Relaxed structures from a DFT study of Ca in place of Ga at the 180° domain wall on (21-30) in wurtzite GaN

They can include metastable forms and reference structures, such as a clean host or a free molecule. Learned potentials proposed many of the starting structures, and made any amorphous part.

The defect with the wall at one place (CaGa107N108, charge -1), relaxed in r2SCAN+rVV10:
216
Lattice="10.3488 0 0 0 8.4054 0 -0.0001 2.9988 28.1843" pbc="T T T"
N 2.785 0.242 0.404
N 7.955 0.246 0.409
Ga 4.76 0.259 0.404
Ga 9.93 0.259 0.42
Ga 2.172 2.011 0.749
N 0.197 2.03 0.759
N 5.368 2.031 0.752
Ga 7.344 2.015 0.751
N 2.778 5.657 1.45
Ga 4.758 5.661 1.455
N 7.951 5.659 1.452
Ga 9.93 5.663 1.462
N 0.211 7.45 1.779
Ga 2.149 7.442 1.753
Ga 7.321 7.443 1.755
N 5.383 7.451 1.77
Ga 4.733 2.649 2.453
N 2.792 2.651 2.463
N 7.966 2.653 2.465
Ga 9.908 2.65 2.456
N 0.206 4.441 2.811
Ga 2.148 4.447 2.796
N 5.38 4.441 2.808
Ga 7.322 4.448 2.797
N 2.787 8.053 3.495
Ga 4.733 8.056 3.499
N 7.961 8.054 3.496
Ga 9.907 8.056 3.503
N 0.2 1.448 3.845
Ga 2.148 1.444 3.843
N 5.374 1.448 3.844
Ga 7.322 1.445 3.843
N 2.787 5.047 4.533
Ga 4.734 5.047 4.537
N 7.961 5.048 4.535
Ga 9.908 5.047 4.538
N 0.2 6.847 4.876
Ga 2.15 6.849 4.875
N 5.374 6.848 4.876
Ga 7.323 6.849 4.875
N 2.787 2.047 5.574
Ga 4.737 2.046 5.576
N 7.961 2.048 5.575
Ga 9.911 2.047 5.576
N 0.2 3.847 5.915
Ga 2.147 3.848 5.913
N 5.374 3.848 5.917
Ga 7.321 3.849 5.914
N 2.787 7.447 6.606
N 7.961 7.448 6.606
Ga 4.735 7.451 6.608
Ga 9.909 7.452 6.604
N 0.199 0.842 6.954
Ga 2.146 0.839 6.952
N 5.374 0.843 6.957
Ga 7.32 0.84 6.953
N 2.794 4.453 7.641
N 7.967 4.455 7.643
Ga 4.736 4.447 7.655
Ga 9.91 4.448 7.652
N 0.206 6.244 7.978
Ga 2.147 6.246 7.996
N 5.379 6.244 7.986
Ga 7.32 6.247 7.996
N 2.798 1.442 8.681
N 7.971 1.445 8.682
Ga 4.736 1.452 8.7
Ga 9.911 1.452 8.695
N 0.194 3.235 8.992
Ga 2.173 3.232 8.993
N 5.365 3.237 9.001
Ga 7.345 3.234 8.995
N 2.784 6.864 9.695
Ga 4.76 6.883 9.701
N 7.954 6.87 9.693
Ga 9.93 6.886 9.686
Ga 2.173 8.634 10.047
Ga 7.344 8.638 10.049
N 0.199 8.65 10.041
N 5.369 8.652 10.05
N 2.238 3.843 10.828
N 7.411 3.846 10.83
Ga 0.261 3.859 10.835
Ga 5.437 3.86 10.847
N 10 5.63 11.146
Ga 2.853 5.611 11.185
N 4.826 5.631 11.176
Ga 8.025 5.616 11.183
Ga 0.259 9.264 11.892
N 2.241 9.258 11.879
Ga 5.436 9.264 11.902
N 7.413 9.261 11.88
Ga 2.868 2.639 12.197
N 4.807 2.648 12.2
Ga 8.043 2.641 12.197
N 9.98 2.646 12.181
Ga 5.457 6.25 12.892
Ga 0.287 6.253 12.851
N 2.228 6.254 12.881
N 7.395 6.253 12.88
Ga 2.868 8.047 13.239
N 4.81 8.041 13.24
Ga 8.04 8.046 13.238
N 9.983 8.033 13.217
N 2.223 3.247 13.924
Ga 0.272 3.251 13.93
Ga 5.456 3.252 13.947
N 7.403 3.251 13.928
N 9.99 5.061 14.202
Ga 2.86 5.047 14.283
N 4.808 5.05 14.268
Ga 8.047 5.052 14.278
Ga 0.279 8.627 14.962
N 2.226 8.642 14.965
Ga 5.451 8.646 14.985
N 7.397 8.645 14.962
Ga 2.857 2.042 15.319
N 4.806 2.041 15.309
Ga 8.041 2.04 15.319
N 9.986 2.004 15.262
Ga 0.265 5.646 15.957
N 2.226 5.647 16.005
Ga 5.447 5.659 16.007
N 7.378 5.669 15.984
Ga 2.849 7.449 16.372
N 4.798 7.454 16.362
Ga 8.038 7.452 16.365
N 9.989 7.452 16.357
Ga 0.265 2.649 16.995
N 2.226 2.648 17.043
N 7.377 2.621 17.043
Ga 5.444 2.634 17.056
N 9.887 4.375 17.12
Ga 2.898 4.449 17.405
N 4.855 4.444 17.383
Ga 8.011 4.433 17.353
Ga 0.261 8.101 18.11
N 2.221 8.05 18.102
Ga 5.446 8.062 18.097
N 7.381 8.063 18.079
Ga 2.842 9.857 18.45
N 4.791 9.857 18.448
Ga 8.044 9.855 18.445
N 9.991 9.916 18.431
Ca 0.199 5.029 19.134
N 2.441 5.042 19.142
Ga 5.458 5.045 19.144
N 7.443 5.04 19.141
Ga 2.895 6.846 19.49
N 4.854 6.867 19.497
Ga 8.014 6.893 19.501
N 9.895 7.108 19.543
Ga 0.254 10.414 20.229
N 2.218 10.444 20.195
Ga 5.446 10.431 20.187
N 7.382 10.412 20.186
Ga 2.895 3.841 20.531
N 4.854 3.83 20.552
Ga 8.013 3.808 20.572
N 9.889 3.671 20.756
N 2.228 7.44 21.232
Ga 5.446 7.449 21.241
Ga 0.267 7.46 21.249
N 7.378 7.445 21.262
Ga 2.852 9.244 21.578
N 4.8 9.247 21.591
Ga 8.049 9.239 21.583
N 9.989 9.23 21.651
Ga 0.265 4.403 22.322
N 2.226 4.433 22.279
Ga 5.447 4.441 22.283
N 7.379 4.446 22.306
Ga 2.852 6.237 22.612
N 4.8 6.242 22.628
Ga 8.041 6.238 22.618
N 9.99 6.225 22.637
N 2.225 9.846 23.328
Ga 5.45 9.848 23.312
N 7.398 9.85 23.325
Ga 0.271 9.856 23.346
Ga 2.864 3.241 23.657
N 4.809 3.24 23.675
Ga 8.047 3.244 23.664
N 9.988 3.236 23.748
Ga 5.453 6.844 24.345
Ga 0.275 6.842 24.353
N 2.225 6.84 24.36
N 7.402 6.842 24.363
Ga 2.869 8.638 24.691
N 4.816 8.642 24.709
Ga 8.044 8.641 24.693
N 9.989 8.636 24.73
Ga 0.285 3.845 25.439
Ga 5.455 3.842 25.398
N 7.396 3.85 25.407
N 2.228 3.85 25.405
Ga 2.871 5.643 25.74
N 4.813 5.64 25.743
Ga 8.045 5.642 25.743
N 9.986 5.643 25.759
N 2.223 9.243 26.437
N 7.397 9.247 26.44
Ga 5.459 9.253 26.438
Ga 0.283 9.251 26.451
Ga 2.853 11.032 26.739
Ga 8.027 11.035 26.744
N 4.831 11.037 26.758
N 10.006 11.032 26.785
Ga 5.437 6.279 27.443
Ga 0.262 6.282 27.453
N 2.239 6.26 27.456
N 7.412 6.263 27.457
Ga 2.851 8.031 27.789
N 4.825 8.048 27.804
Ga 8.025 8.033 27.791
N 10 8.048 27.816

The defect with the wall at one place (CaGa107N108, charge -1), relaxed in r2SCAN+rVV10:
216
Lattice="10.3488 0 0 0 8.4054 0 -0.0001 2.9988 28.1843" pbc="T T T"
N 2.778 0.245 0.38
N 7.951 0.242 0.378
Ga 4.752 0.259 0.397
Ga 9.927 0.258 0.384
N 0.188 2.029 0.696
Ga 2.164 2.015 0.733
N 5.362 2.031 0.726
Ga 7.335 2.011 0.735
N 2.775 5.661 1.429
N 7.948 5.657 1.428
Ga 9.929 5.663 1.441
Ga 4.753 5.663 1.452
Ga 2.146 7.446 1.747
Ga 7.321 7.443 1.746
N 0.208 7.45 1.731
N 5.381 7.452 1.75
Ga 4.732 2.649 2.441
N 2.793 2.653 2.43
N 7.96 2.653 2.431
Ga 9.901 2.652 2.4
N 0.206 4.432 2.766
Ga 2.148 4.446 2.787
N 5.378 4.441 2.79
Ga 7.32 4.446 2.789
N 2.785 8.055 3.478
Ga 4.732 8.057 3.497
N 7.965 8.052 3.474
Ga 9.916 8.056 3.48
N 5.381 1.449 3.818
Ga 7.328 1.446 3.832
N 0.198 1.461 3.751
Ga 2.141 1.451 3.828
N 2.791 5.044 4.512
Ga 4.737 5.046 4.534
N 7.962 5.041 4.515
Ga 9.909 5.026 4.511
N 0.202 6.808 4.811
Ga 2.147 6.844 4.869
N 5.382 6.846 4.859
Ga 7.331 6.847 4.869
Ga 9.922 2.045 5.506
N 2.81 2.069 5.533
N 7.962 2.046 5.555
Ga 4.742 2.058 5.556
Ga 7.339 3.848 5.922
N 0.199 3.852 5.907
Ga 2.15 3.851 5.915
N 5.39 3.853 5.911
Ga 9.922 7.453 6.545
N 2.811 7.425 6.593
Ga 4.744 7.439 6.605
N 7.961 7.453 6.593
N 0.302 0.773 6.668
Ga 2.178 0.832 6.903
N 5.333 0.844 6.933
Ga 7.29 0.848 6.955
N 2.807 4.462 7.628
Ga 4.742 4.461 7.646
N 7.967 4.45 7.652
Ga 9.927 4.5 7.66
N 0.196 6.315 7.981
Ga 2.144 6.255 7.994
N 5.396 6.256 7.998
Ga 7.346 6.256 8
N 2.744 1.439 8.691
Ga 4.729 1.444 8.694
N 7.748 1.442 8.691
Ca 9.989 1.429 8.681
Ga 7.292 3.245 9.04
N 5.334 3.267 9.046
Ga 2.174 3.292 9.051
N 0.293 3.507 9.093
N 2.806 6.811 9.735
Ga 4.741 6.83 9.736
N 7.969 6.843 9.744
Ga 9.934 6.813 9.779
Ga 2.175 8.613 10.122
N 5.333 8.635 10.101
Ga 7.292 8.646 10.081
N 0.298 8.476 10.304
N 2.809 3.844 10.811
Ga 4.742 3.848 10.791
N 7.96 3.84 10.781
Ga 9.92 3.859 10.798
Ga 2.139 5.638 11.132
N 5.388 5.647 11.14
Ga 7.336 5.644 11.127
N 0.198 5.63 11.2
Ga 4.741 9.246 11.832
N 7.961 9.238 11.828
Ga 9.922 9.208 11.871
N 2.809 9.25 11.855
N 0.197 2.625 12.186
Ga 2.147 2.637 12.167
N 5.387 2.641 12.177
Ga 7.335 2.637 12.161
N 2.789 6.249 12.874
Ga 4.738 6.247 12.862
N 7.963 6.246 12.877
Ga 9.917 6.255 12.895
Ga 2.14 8.048 13.213
N 5.379 8.045 13.224
Ga 7.324 8.046 13.207
N 0.2 8.041 13.297
N 2.786 3.241 13.913
Ga 4.734 3.244 13.894
N 7.963 3.239 13.909
Ga 9.913 3.241 13.903
Ga 2.144 5.04 14.242
Ga 7.319 5.037 14.24
N 0.199 5.036 14.279
N 5.372 5.042 14.258
Ga 4.733 8.647 14.947
Ga 9.903 8.65 14.988
N 2.792 8.654 14.956
N 7.96 8.655 14.954
N 0.202 2.042 15.308
Ga 2.143 2.041 15.293
N 5.375 2.04 15.292
Ga 7.317 2.042 15.289
N 2.791 5.646 15.989
N 7.965 5.643 15.987
Ga 4.729 5.652 15.987
Ga 9.905 5.65 16
N 0.182 7.432 16.334
Ga 2.162 7.435 16.293
N 5.358 7.436 16.308
Ga 7.335 7.431 16.288
N 2.777 2.662 17.006
Ga 4.751 2.679 16.992
N 7.949 2.659 17.005
Ga 9.926 2.681 17.003
Ga 2.164 4.432 17.341
Ga 7.337 4.43 17.339
N 0.189 4.447 17.365
N 5.363 4.447 17.353
N 2.233 8.05 18.143
N 7.404 8.045 18.137
Ga 5.428 8.063 18.137
Ga 0.258 8.063 18.153
Ga 2.844 9.818 18.485
N 4.82 9.834 18.485
Ga 8.016 9.814 18.483
N 9.991 9.833 18.492
Ga 0.258 5.061 19.196
N 2.237 5.057 19.186
Ga 5.43 5.059 19.189
N 7.41 5.055 19.183
Ga 2.867 6.841 19.489
N 4.805 6.849 19.504
Ga 8.039 6.84 19.487
N 9.977 6.848 19.512
Ga 0.28 10.454 20.19
N 2.222 10.456 20.198
Ga 5.455 10.453 20.186
N 7.396 10.454 20.197
Ga 2.866 3.846 20.531
N 4.809 3.839 20.542
Ga 8.04 3.845 20.529
N 9.982 3.839 20.545
Ga 0.281 7.454 21.236
N 2.228 7.452 21.23
Ga 5.455 7.454 21.233
N 7.401 7.451 21.229
Ga 2.866 9.249 21.577
Ga 8.04 9.248 21.576
N 4.814 9.252 21.578
N 9.988 9.252 21.579
Ga 0.28 4.445 22.272
N 2.227 4.446 22.268
Ga 5.455 4.445 22.271
N 7.401 4.445 22.267
Ga 2.865 6.247 22.609
N 4.814 6.246 22.61
Ga 8.038 6.247 22.608
N 9.988 6.245 22.61
Ga 5.451 9.85 23.31
Ga 0.277 9.85 23.31
N 2.227 9.852 23.308
N 7.401 9.851 23.308
Ga 2.867 3.247 23.648
Ga 8.041 3.246 23.647
N 9.988 3.245 23.649
N 4.814 3.246 23.651
Ga 0.279 6.85 24.338
N 2.227 6.846 24.339
Ga 5.453 6.849 24.342
N 7.401 6.845 24.339
Ga 2.868 8.644 24.687
N 4.814 8.646 24.691
Ga 8.042 8.643 24.686
N 9.989 8.645 24.688
Ga 0.278 3.846 25.386
Ga 5.452 3.845 25.389
N 2.221 3.853 25.376
N 7.394 3.852 25.375
Ga 2.868 5.645 25.729
N 4.809 5.642 25.72
Ga 8.041 5.644 25.73
N 9.982 5.642 25.711
N 2.217 9.248 26.416
N 7.39 9.245 26.415
Ga 0.278 9.256 26.429
Ga 5.452 9.255 26.433
Ga 2.843 11.038 26.729
N 4.823 11.041 26.735
Ga 8.015 11.035 26.726
N 9.994 11.039 26.726
Ga 0.259 6.284 27.419
N 2.235 6.268 27.427
Ga 5.428 6.281 27.434
N 7.404 6.262 27.429
Ga 2.844 8.036 27.783
Ga 8.016 8.032 27.781
N 9.99 8.049 27.775
N 4.819 8.05 27.784

The defect with the wall at one place (CaGa107N108, charge -1), relaxed in r2SCAN+rVV10:
216
Lattice="10.3488 0 0 0 8.4054 0 -0.0001 2.9988 28.1843" pbc="T T T"
N 2.784 0.245 0.389
N 7.957 0.245 0.39
Ga 4.759 0.26 0.397
Ga 9.932 0.261 0.398
N 0.196 2.03 0.739
Ga 2.171 2.013 0.743
N 5.369 2.031 0.74
Ga 7.345 2.013 0.744
N 2.779 5.659 1.436
Ga 4.758 5.662 1.449
N 7.952 5.659 1.437
Ga 9.932 5.663 1.446
Ga 2.15 7.443 1.745
Ga 7.323 7.444 1.747
N 0.211 7.451 1.753
N 5.385 7.451 1.756
Ga 4.736 2.649 2.447
Ga 9.91 2.65 2.445
N 2.794 2.652 2.449
N 7.968 2.652 2.451
N 0.208 4.442 2.785
Ga 2.151 4.448 2.787
N 5.382 4.441 2.793
Ga 7.324 4.449 2.789
N 2.789 8.053 3.479
Ga 4.736 8.055 3.493
N 7.963 8.053 3.481
Ga 9.91 8.056 3.489
N 0.203 1.447 3.824
Ga 2.151 1.444 3.835
N 5.377 1.448 3.83
Ga 7.325 1.444 3.838
N 2.791 5.049 4.516
Ga 4.737 5.048 4.529
N 7.964 5.05 4.518
Ga 9.911 5.05 4.517
N 0.203 6.848 4.858
Ga 2.153 6.849 4.868
N 5.377 6.848 4.865
Ga 7.327 6.851 4.871
N 2.792 2.046 5.56
Ga 4.741 2.044 5.571
N 7.966 2.047 5.563
Ga 9.916 2.044 5.563
N 0.206 3.846 5.874
Ga 2.151 3.847 5.901
N 5.379 3.846 5.899
Ga 7.325 3.848 5.904
N 2.791 7.447 6.594
N 7.965 7.448 6.596
Ga 4.74 7.45 6.606
Ga 9.914 7.452 6.598
N 0.201 0.842 6.936
Ga 2.146 0.839 6.946
N 5.383 0.841 6.944
Ga 7.33 0.842 6.955
Ga 4.742 4.447 7.642
Ga 9.915 4.445 7.611
N 2.804 4.456 7.619
N 7.97 4.453 7.626
N 0.208 6.232 7.957
Ga 2.149 6.242 7.988
N 5.384 6.241 7.979
Ga 7.326 6.246 7.994
N 2.807 1.44 8.666
Ga 4.741 1.448 8.692
N 7.976 1.448 8.684
Ga 9.92 1.456 8.697
N 0.223 3.243 8.921
Ga 2.189 3.234 8.979
N 5.362 3.236 8.985
Ga 7.345 3.241 8.993
N 2.784 6.853 9.686
Ga 4.754 6.872 9.7
N 7.96 6.865 9.689
Ga 9.936 6.863 9.68
N 0.227 8.611 9.989
Ga 2.188 8.628 10.036
N 5.364 8.642 10.039
Ga 7.343 8.632 10.052
N 2.235 3.84 10.818
Ga 0.243 3.862 10.77
Ga 5.422 3.872 10.835
N 7.374 3.878 10.815
Ga 2.827 5.613 11.195
N 4.802 5.636 11.189
Ga 8.024 5.622 11.196
N 10.002 5.638 11.179
Ga 0.243 9.258 11.825
N 9.866 2.564 11.884
Ga 5.418 9.249 11.898
N 7.374 9.236 11.888
N 2.241 9.261 11.867
Ga 8.004 2.626 12.141
Ga 2.897 2.641 12.195
N 4.842 2.644 12.187
Ga 0.264 6.301 12.908
N 2.215 6.253 12.904
Ga 5.448 6.263 12.895
N 7.378 6.27 12.884
Ga 2.84 8.056 13.245
Ga 8.043 8.056 13.247
N 9.985 8.109 13.234
N 4.783 8.047 13.256
Ca 0.189 3.227 13.909
N 2.431 3.243 13.937
Ga 5.46 3.248 13.948
N 7.445 3.242 13.94
Ga 2.893 5.041 14.291
N 4.852 5.068 14.297
Ga 8.014 5.092 14.305
N 9.895 5.304 14.341
Ga 0.255 8.615 15.032
N 2.216 8.643 14.994
Ga 5.446 8.63 14.992
N 7.38 8.612 14.99
Ga 2.888 2.043 15.327
N 4.85 2.03 15.35
Ga 8.011 2.009 15.372
N 9.891 1.878 15.546
N 2.225 5.641 16.031
Ga 5.443 5.648 16.041
Ga 0.265 5.657 16.046
N 7.376 5.646 16.062
Ga 2.848 7.445 16.377
N 4.796 7.446 16.391
Ga 8.046 7.439 16.384
N 9.986 7.43 16.448
Ga 0.263 2.605 17.117
N 2.224 2.633 17.079
Ga 5.443 2.642 17.082
N 7.376 2.645 17.106
Ga 2.849 4.438 17.411
N 4.797 4.442 17.428
Ga 8.037 4.438 17.418
N 9.987 4.426 17.436
N 2.221 8.046 18.126
Ga 5.447 8.048 18.111
N 7.395 8.05 18.125
Ga 0.269 8.056 18.142
Ga 2.858 9.846 18.461
N 4.805 9.844 18.475
Ga 8.041 9.848 18.468
N 9.984 9.841 18.544
Ga 5.449 5.043 19.146
Ga 0.271 5.041 19.154
N 2.221 5.043 19.159
N 7.398 5.045 19.163
Ga 2.862 6.844 19.496
N 4.811 6.844 19.506
Ga 8.037 6.846 19.498
N 9.984 6.838 19.526
N 2.228 10.45 20.21
Ga 5.45 10.447 20.194
N 7.396 10.449 20.211
Ga 0.279 10.45 20.232
Ga 2.865 3.846 20.535
N 4.813 3.845 20.544
Ga 8.038 3.844 20.538
N 9.986 3.847 20.56
Ga 0.277 7.445 21.24
N 2.227 7.447 21.24
Ga 5.452 7.446 21.228
N 7.4 7.447 21.241
Ga 2.867 9.246 21.58
N 4.815 9.245 21.588
Ga 8.04 9.247 21.582
N 9.988 9.241 21.613
Ga 0.279 4.448 22.277
N 2.228 4.447 22.277
Ga 5.454 4.444 22.267
N 7.402 4.446 22.279
Ga 2.867 6.246 22.615
N 4.816 6.245 22.622
Ga 8.041 6.246 22.616
N 9.989 6.245 22.633
Ga 0.28 9.847 23.327
N 2.23 9.849 23.321
Ga 5.454 9.848 23.313
N 7.403 9.849 23.322
Ga 2.87 3.245 23.649
N 4.817 3.245 23.659
Ga 8.044 3.245 23.651
N 9.992 3.245 23.666
Ga 5.456 6.848 24.345
Ga 0.282 6.849 24.352
N 2.23 6.845 24.354
N 7.404 6.845 24.354
Ga 2.873 8.642 24.691
N 4.818 8.645 24.702
Ga 8.046 8.642 24.692
N 9.992 8.644 24.711
Ga 0.282 3.846 25.394
Ga 5.457 3.845 25.39
N 2.226 3.851 25.386
N 7.399 3.851 25.387
Ga 2.872 5.643 25.736
N 4.814 5.64 25.732
Ga 8.046 5.643 25.737
N 9.988 5.64 25.736
N 2.223 9.247 26.428
N 7.396 9.247 26.428
Ga 0.284 9.256 26.441
Ga 5.458 9.255 26.436
Ga 2.85 11.037 26.731
N 4.829 11.04 26.744
Ga 8.024 11.037 26.732
N 10.003 11.041 26.746
Ga 0.262 6.28 27.441
N 2.238 6.262 27.443
Ga 5.436 6.279 27.439
N 7.412 6.262 27.443
Ga 2.85 8.032 27.784
N 4.825 8.048 27.791
Ga 8.022 8.032 27.785
N 9.997 8.048 27.792

The defect with the wall at one place (CaGa107N108, charge -1), relaxed in r2SCAN+rVV10:
216
Lattice="10.3488 0 0 0 8.4054 0 -0.0001 2.9988 28.1843" pbc="T T T"
N 2.78 0.244 0.389
N 7.953 0.245 0.389
Ga 4.755 0.261 0.397
Ga 9.928 0.262 0.398
N 0.192 2.031 0.738
Ga 2.167 2.013 0.742
N 5.365 2.031 0.738
Ga 7.341 2.013 0.742
N 2.774 5.658 1.436
Ga 4.753 5.663 1.449
N 7.947 5.659 1.435
Ga 9.927 5.663 1.447
Ga 2.145 7.443 1.746
Ga 7.318 7.444 1.745
N 0.206 7.451 1.753
N 5.38 7.452 1.755
N 2.789 2.653 2.448
Ga 4.73 2.651 2.445
N 7.963 2.653 2.448
Ga 9.904 2.651 2.443
N 0.203 4.442 2.787
Ga 2.145 4.449 2.789
N 5.376 4.442 2.794
Ga 7.318 4.449 2.787
N 2.783 8.052 3.48
Ga 4.729 8.056 3.493
N 7.957 8.054 3.479
Ga 9.904 8.056 3.489
N 0.196 1.447 3.821
Ga 2.144 1.444 3.833
N 5.371 1.448 3.827
Ga 7.318 1.445 3.834
N 2.784 5.049 4.518
Ga 4.73 5.05 4.529
N 7.957 5.051 4.515
Ga 9.904 5.051 4.519
N 0.196 6.849 4.859
Ga 2.146 6.85 4.87
N 5.37 6.85 4.865
Ga 7.32 6.852 4.869
N 2.784 2.046 5.555
Ga 4.732 2.046 5.565
N 7.957 2.049 5.556
Ga 9.907 2.044 5.558
N 0.199 3.844 5.876
Ga 2.146 3.846 5.907
N 5.37 3.846 5.899
Ga 7.317 3.85 5.902
N 2.784 7.449 6.598
Ga 4.734 7.451 6.609
N 7.958 7.454 6.595
Ga 9.909 7.451 6.603
N 0.195 0.846 6.931
Ga 2.14 0.845 6.945
N 5.374 0.847 6.94
Ga 7.322 0.849 6.95
N 2.785 4.444 7.628
Ga 9.906 4.448 7.606
Ga 4.729 4.451 7.636
N 7.957 4.45 7.619
N 0.195 6.236 7.964
Ga 2.141 6.238 7.984
N 5.372 6.247 7.981
Ga 7.319 6.247 7.983
Ga 4.732 1.448 8.685
Ga 9.915 1.444 8.689
N 2.793 1.451 8.663
N 7.967 1.458 8.674
Ga 2.146 3.244 9.033
N 5.371 3.245 9.005
N 0.208 3.25 8.958
Ga 7.31 3.254 9.018
N 2.794 6.828 9.71
Ga 9.913 6.838 9.718
Ga 4.727 6.855 9.73
N 7.97 6.856 9.704
N 0.221 8.602 9.981
Ga 2.187 8.624 10.02
N 5.355 8.641 10.027
Ga 7.34 8.642 10.033
N 2.794 3.853 10.73
Ga 4.774 3.886 10.733
N 7.904 3.902 10.706
Ga 9.892 3.885 10.661
N 0.188 5.644 11.085
Ga 2.163 5.617 11.094
N 5.349 5.665 11.09
Ga 7.325 5.66 11.082
Ga 0.262 9.251 11.819
N 9.91 2.54 11.95
N 2.253 9.243 11.855
N 7.381 9.228 11.873
Ga 5.428 9.253 11.884
Ga 2.897 2.603 12.232
N 4.883 2.637 12.203
Ga 8.005 2.603 12.177
N 2.239 6.249 12.927
Ga 0.248 6.307 12.945
Ga 5.43 6.277 12.941
N 7.393 6.278 12.912
Ga 2.849 8.042 13.24
Ga 8.054 8.05 13.238
N 9.993 8.11 13.233
N 4.787 8.059 13.254
Ca 0.211 3.236 13.927
N 2.442 3.237 13.944
Ga 5.473 3.247 13.941
N 7.449 3.244 13.945
Ga 2.901 5.039 14.284
N 4.853 5.059 14.303
Ga 8.018 5.093 14.297
N 9.894 5.301 14.353
Ga 0.263 8.617 15.033
N 2.224 8.641 14.99
Ga 5.456 8.636 14.993
N 7.389 8.615 14.985
Ga 2.9 2.035 15.335
N 4.859 2.034 15.352
Ga 8.02 2.007 15.375
N 9.898 1.875 15.552
N 2.232 5.636 16.031
Ga 5.451 5.648 16.047
N 7.382 5.644 16.062
Ga 0.274 5.658 16.054
Ga 2.854 7.442 16.374
N 4.803 7.447 16.388
Ga 8.052 7.438 16.38
N 9.993 7.43 16.448
Ga 0.269 2.604 17.121
N 2.23 2.631 17.081
Ga 5.45 2.642 17.084
N 7.383 2.646 17.107
Ga 2.855 4.437 17.413
N 4.803 4.441 17.43
Ga 8.043 4.439 17.418
N 9.993 4.425 17.439
N 2.227 8.045 18.124
Ga 5.453 8.047 18.11
N 7.4 8.049 18.122
Ga 0.274 8.056 18.142
Ga 2.864 9.844 18.463
N 4.81 9.844 18.476
Ga 8.046 9.847 18.469
N 9.989 9.839 18.547
Ga 5.454 5.043 19.148
Ga 0.276 5.04 19.156
N 2.226 5.042 19.16
N 7.403 5.045 19.164
Ga 2.866 6.843 19.495
N 4.816 6.843 19.505
Ga 8.041 6.846 19.496
N 9.989 6.838 19.526
Ga 0.283 10.449 20.234
N 2.232 10.449 20.21
Ga 5.454 10.447 20.195
N 7.4 10.448 20.211
Ga 2.868 3.845 20.536
N 4.816 3.844 20.545
Ga 8.042 3.844 20.538
N 9.99 3.846 20.561
Ga 0.28 7.445 21.241
N 2.23 7.446 21.239
Ga 5.455 7.445 21.228
N 7.403 7.447 21.24
Ga 2.87 9.245 21.581
N 4.818 9.245 21.589
Ga 8.043 9.246 21.582
N 9.99 9.24 21.614
Ga 0.281 4.447 22.278
N 2.23 4.446 22.277
Ga 5.456 4.444 22.268
N 7.403 4.446 22.279
Ga 2.869 6.245 22.615
N 4.817 6.244 22.621
Ga 8.043 6.245 22.616
N 9.991 6.244 22.633
Ga 0.281 9.847 23.328
N 2.231 9.848 23.322
Ga 5.455 9.847 23.313
N 7.403 9.849 23.322
Ga 2.871 3.244 23.65
N 4.818 3.244 23.659
Ga 8.045 3.244 23.651
N 9.992 3.245 23.666
Ga 5.457 6.848 24.345
Ga 0.282 6.848 24.352
N 2.23 6.844 24.353
N 7.404 6.845 24.353
Ga 2.872 8.642 24.692
N 4.818 8.644 24.702
Ga 8.046 8.642 24.692
N 9.992 8.643 24.712
Ga 0.282 3.845 25.395
Ga 5.456 3.845 25.39
N 2.225 3.851 25.386
N 7.399 3.851 25.386
Ga 2.871 5.642 25.736
N 4.812 5.64 25.731
Ga 8.045 5.643 25.736
N 9.986 5.64 25.736
N 2.221 9.247 26.428
N 7.394 9.247 26.427
Ga 0.282 9.255 26.441
Ga 5.456 9.255 26.436
Ga 2.848 11.036 26.731
N 4.827 11.041 26.744
Ga 8.022 11.036 26.732
N 10.001 11.04 26.746
Ga 0.26 6.28 27.44
N 2.236 6.262 27.442
Ga 5.433 6.28 27.438
N 7.409 6.262 27.442
Ga 2.847 8.032 27.784
N 4.822 8.049 27.792
Ga 8.02 8.032 27.784
N 9.995 8.048 27.793
